Relaxed structures: Fm-3m Cu(100) on R-3 CaMgC2O6(10-14)

6 cells of Cu(100) on 1 of CaMgC2O6(10-14), with [011] along [1-210]; the film is strained by +0.9% and −4.9% in the plane and +2.5% along its normal. The learned potential PET-MAD placed the film on the substrate, for up to three pairs of terminations. DFT then relaxed up to 6 Å on each side of the interface, with the rest of the substrate held and the rest of the film rigid, and the same atoms of each slab alone.

The slab of R-3 CaMgC2O6(10-14) alone (14 C, 7 Ca, 7 Mg and 42 O atoms), relaxed in r2SCAN+rVV10:
70
Lattice="4.7992 0 0 0 7.6422 0 0 0 32" pbc="T T F"
O 1.958 5.859 6.624
O 3.328 2.175 6.764
O 1.221 2.719 7.289
C 2.479 6.805 7.271
O 3.774 6.944 7.303
Ca 0.036 4.792 7.413
Mg 0.034 1.049 7.532
C 2.5 2.836 7.454
O 1.75 7.634 7.965
O 2.934 3.701 8.321
O 4.312 1.306 9.46
O 0.768 5.148 9.614
C 0.018 2.209 10.226
O 3.528 5.79 10.227
Ca 2.375 0.209 10.255
O 1.291 2.314 10.315
Mg 2.41 4.046 10.263
C 0.003 5.873 10.35
O 4.052 2.958 10.926
O 0.518 6.713 11.169
O 1.889 4.35 12.255
O 3.17 0.499 12.504
O 1.119 1.141 13.113
Ca 0 3.229 13.143
C 2.4 5.221 13.058
Mg 0 7.05 13.143
C 2.4 1.238 13.229
O 3.68 5.318 13.173
O 1.63 5.959 13.782
O 2.91 2.108 14.031
O 4.288 7.364 15.117
O 0.77 3.513 15.366
C 0 0.592 15.92
O 1.281 0.689 16.035
Mg 2.4 2.422 16.005
O 3.518 4.155 15.975
Ca 2.4 6.243 16.005
C 0 4.251 16.09
O 4.029 1.331 16.645
O 0.511 5.122 16.893
O 1.889 2.736 17.979
O 3.17 6.527 18.228
C 2.4 3.606 18.782
O 1.119 7.168 18.837
Ca 0 1.615 18.867
O 3.68 3.703 18.897
Mg 0 5.436 18.867
C 2.4 7.265 18.953
O 1.63 4.344 19.506
O 2.91 0.493 19.755
O 4.278 5.775 20.843
O 0.752 1.888 21.078
Mg 2.391 0.798 21.747
O 3.508 2.532 21.682
Ca 2.426 4.635 21.748
C 4.798 6.614 21.662
C 4.783 2.639 21.774
O 1.275 6.695 21.781
O 4.036 7.341 22.402
O 0.485 3.545 22.541
O 1.854 1.149 23.683
O 3.054 4.853 24.038
Mg 4.76 3.79 24.476
Ca 4.772 0.045 24.596
C 2.297 2.009 24.551
O 3.58 2.116 24.711
O 1.023 5.535 24.689
C 2.319 5.682 24.725
O 1.475 2.677 25.245
O 2.831 6.64 25.366

The strained slab of Fm-3m Cu(100) alone (42 Cu atoms), relaxed in r2SCAN+rVV10:
42
Lattice="4.7992 0 0 0 7.6422 0 0 0 24" pbc="T T F"
Cu 0.981 2.146 6.617
Cu 3.38 2.146 6.617
Cu 0.981 4.693 6.617
Cu 3.38 4.693 6.617
Cu 0.981 7.241 6.617
Cu 3.38 7.241 6.617
Cu 2.179 0.872 8.383
Cu 4.579 0.872 8.383
Cu 2.179 3.42 8.383
Cu 4.579 3.42 8.383
Cu 2.179 5.967 8.383
Cu 4.579 5.967 8.383
Cu 0.979 2.147 10.197
Cu 3.379 2.147 10.197
Cu 0.979 4.694 10.197
Cu 3.379 4.694 10.197
Cu 0.979 7.242 10.197
Cu 3.379 7.242 10.197
Cu 2.179 0.874 11.998
Cu 4.579 0.874 11.998
Cu 2.179 3.421 11.998
Cu 4.579 3.421 11.998
Cu 2.179 5.969 11.998
Cu 4.579 5.969 11.998
Cu 0.98 2.147 13.8
Cu 3.38 2.147 13.8
Cu 0.98 4.694 13.8
Cu 3.38 4.694 13.8
Cu 0.98 7.242 13.8
Cu 3.38 7.242 13.8
Cu 2.179 0.871 15.617
Cu 4.579 0.871 15.617
Cu 2.179 3.419 15.617
Cu 4.579 3.419 15.617
Cu 2.179 5.966 15.617
Cu 4.579 5.966 15.617
Cu 0.981 2.145 17.383
Cu 3.38 2.145 17.383
Cu 0.981 4.693 17.383
Cu 3.38 4.693 17.383
Cu 0.981 7.24 17.383
Cu 3.38 7.24 17.383
